Relaxed crystal structures

CoFe2CrO6 (R3), relaxed in r2SCAN+U:
{"group": "R3", "cell": {"a": 4.974, "c": 13.554}, "sites": [["Fe", "3a", 0, 0, 0.355], ["Fe", "3a", 0, 0, 0.6359], ["Cr", "3a", 0, 0, 0.1513], ["Co", "3a", 0, 0, 0.8387], ["O", "9b", 0.3151, 0.0147, 0.2443], ["O", "9b", 0.6971, -0.0037, 0.7495]]}

CoFe2CrO6 (R3), relaxed in HSE06:
{"group": "R3", "cell": {"a": 4.951, "c": 13.498}, "sites": [["Fe", "3a", 0, 0, 0.355], ["Fe", "3a", 0, 0, 0.6343], ["Cr", "3a", 0, 0, 0.1511], ["Co", "3a", 0, 0, 0.8374], ["O", "9b", 0.3166, 0.0153, 0.2432], ["O", "9b", 0.6987, -0.0026, 0.749]]}

CoFe2CrO6 (R32), relaxed in r2SCAN+U:
{"group": "R32", "cell": {"a": 4.97, "c": 27.124}, "sites": [["Fe", "6c", 0, 0, 0.0546], ["Co", "6c", 0, 0, 0.2014], ["Fe", "6c", 0, 0, 0.3025], ["Cr", "6c", 0, 0, 0.4519], ["O", "9d", 0.6969, 0, 0], ["O", "18f", 0.2977, -0.0046, 0.2475], ["O", "9e", 0.69, 0, 0.5]]}
